Relaxed crystal structures

Ti6BP2 (P-62m), relaxed in r2SCAN:
{"group": "P-62m", "cell": {"a": 6.563, "c": 3.369}, "sites": [["Ti", "3f", 0.2408, 0, 0], ["Ti", "3g", 0.5949, 0, 0.5], ["P", "2c", "1/3", "2/3", 0], ["B", "1b", 0, 0, 0.5]]}

TiRuB (P-62m), relaxed in r2SCAN:
{"group": "P-62m", "cell": {"a": 6.277, "c": 3.023}, "sites": [["Ru", "3f", 0.2534, 0, 0], ["Ti", "3g", 0.5906, 0, 0.5], ["B", "2c", "1/3", "2/3", 0], ["B", "1b", 0, 0, 0.5]]}

TiReB (P-62m), relaxed in r2SCAN:
{"group": "P-62m", "cell": {"a": 6.329, "c": 3.109}, "sites": [["Re", "3f", 0.2594, 0, 0], ["Ti", "3g", 0.6033, 0, 0.5], ["B", "2c", "1/3", "2/3", 0], ["B", "1b", 0, 0, 0.5]]}

TiOsB (P-62m), relaxed in r2SCAN:
{"group": "P-62m", "cell": {"a": 6.314, "c": 3.031}, "sites": [["Os", "3f", 0.2549, 0, 0], ["Ti", "3g", 0.5912, 0, 0.5], ["B", "2c", "1/3", "2/3", 0], ["B", "1b", 0, 0, 0.5]]}
